Relaxed surfaces of HoNiBi2 (P4/nmm)

Miller indices refer to the conventional cell with roughly a = 4.5 Å, c = 9.4 Å. A slab's termination, or an adsorbate's site, needn't be the most stable one. Unless it was free, the lattice is the bulk crystal's, which may come from another functional.

A (001) slab (4 Bi, 2 Ho and 2 Ni atoms), relaxed in RPBE with the first 4 atoms held:
8
Lattice="4.5961 0 0 0 4.5961 0 0 0 22.1451" pbc="T T F"
Ni 3.447 1.149 9.759
Ni 1.149 3.447 9.759
Bi 1.149 1.149 11.191
Ho 3.447 3.447 11.848
Ho 1.149 1.149 7.993
Bi 3.447 3.447 8.108
Bi 3.447 1.149 14.504
Bi 1.149 3.447 14.504

A (001) slab (4 Bi, 2 Ho and 2 Ni atoms), relaxed in RPBE with the first 4 atoms held:
8
Lattice="4.5961 0 0 0 4.5961 0 0 0 22.1451" pbc="T T F"
Ho 1.149 1.149 6.743
Bi 3.447 3.447 6.858
Ni 3.447 1.149 8.509
Ni 1.149 3.447 8.509
Bi 1.149 1.149 10.087
Ho 3.447 3.447 10.503
Bi 3.447 1.149 13.237
Bi 1.149 3.447 13.237

A (001) slab (4 Bi, 2 Ho and 2 Ni atoms), relaxed in RPBE with the first 4 atoms held:
8
Lattice="4.5961 0 0 0 4.5961 0 0 0 22.1451" pbc="T T F"
Bi 3.447 1.149 6.391
Bi 1.149 3.447 6.391
Ho 3.447 3.447 9.048
Bi 1.149 1.149 9.704
Ni 3.447 1.149 11.237
Ni 1.149 3.447 11.237
Bi 3.447 3.447 12.849
Ho 1.149 1.149 12.943

A (001) slab with C added as an adsorbate (8 Bi, 1 C, 4 Ho and 4 Ni atoms), relaxed in RPBE with the first 8 atoms held:
17
Lattice="4.5961 4.5961 0 -4.5961 4.5961 0 0 0 22.1451" pbc="T T F"
Bi -1.149 1.149 6.391
Bi -3.447 3.447 6.391
Bi 1.149 3.447 6.391
Bi -1.149 5.745 6.391
Ho -1.149 3.447 9.048
Ho 3.447 3.447 9.048
Bi 1.149 1.149 9.704
Bi 1.149 5.745 9.704
Ni 1.149 3.447 10.994
Ni -1.149 1.149 11.251
Ni -3.447 3.447 11.333
Ni -1.149 5.745 11.251
Bi -1.08 3.447 12.763
Bi 3.379 3.447 12.763
Ho -3.447 5.709 13.015
Ho 1.149 5.781 13.015
C -3.447 3.447 13.503

A (001) slab (8 Bi, 4 Ho and 4 Ni atoms), relaxed in RPBE with the first 8 atoms held:
16
Lattice="4.5961 4.5961 0 -4.5961 4.5961 0 0 0 22.1451" pbc="T T F"
Bi -1.149 1.149 6.391
Bi -3.447 3.447 6.391
Bi 1.149 3.447 6.391
Bi -1.149 5.745 6.391
Ho -1.149 3.447 9.048
Ho 3.447 3.447 9.048
Bi 1.149 1.149 9.704
Bi 1.149 5.745 9.704
Ni -1.149 1.149 11.237
Ni -3.447 3.447 11.24
Ni 1.149 3.447 11.235
Ni -1.149 5.745 11.237
Ho 1.149 1.149 12.941
Bi -1.148 3.447 12.852
Bi 3.446 3.447 12.852
Ho 1.149 5.746 12.941

A (001) slab with CH3 added as an adsorbate (8 Bi, 1 C, 3 H, 4 Ho and 4 Ni atoms), relaxed in RPBE with the first 8 atoms held:
20
Lattice="4.5961 4.5961 0 -4.5961 4.5961 0 0 0 22.1451" pbc="T T F"
Bi -1.149 1.149 6.391
Bi -3.447 3.447 6.391
Bi 1.149 3.447 6.391
Bi -1.149 5.745 6.391
Ho -1.149 3.447 9.048
Ho 3.447 3.447 9.048
Bi 1.149 1.149 9.704
Bi 1.149 5.745 9.704
Ni 1.461 3.463 11.207
Ni 3.432 5.432 11.209
Ni -1.133 6.058 11.209
Ni 0.834 8.027 11.211
Bi -1.151 3.448 12.422
Ho 1.146 5.746 12.9
Bi 3.44 3.446 13.073
Ho -3.449 5.74 13.136
C -3.469 5.707 15.535
H 0.284 1.699 15.945
H -3.576 4.691 15.957
H -2.556 6.131 15.992

A (001) slab (8 Bi, 4 Ho and 4 Ni atoms), relaxed in RPBE with the first 8 atoms held:
16
Lattice="4.5961 4.5961 0 -4.5961 4.5961 0 0 0 22.1451" pbc="T T F"
Bi -1.149 1.149 6.391
Bi -3.447 3.447 6.391
Bi 1.149 3.447 6.391
Bi -1.149 5.745 6.391
Ho -1.149 3.447 9.048
Ho 3.447 3.447 9.048
Bi 1.149 1.149 9.704
Bi 1.149 5.745 9.704
Ni 1.539 3.447 11.247
Ni 3.447 5.355 11.247
Ni -1.149 6.135 11.247
Ni 0.759 8.043 11.247
Bi -1.149 3.447 12.522
Ho 1.149 1.149 12.905
Ho 1.149 5.745 12.905
Bi 3.447 3.447 13.287
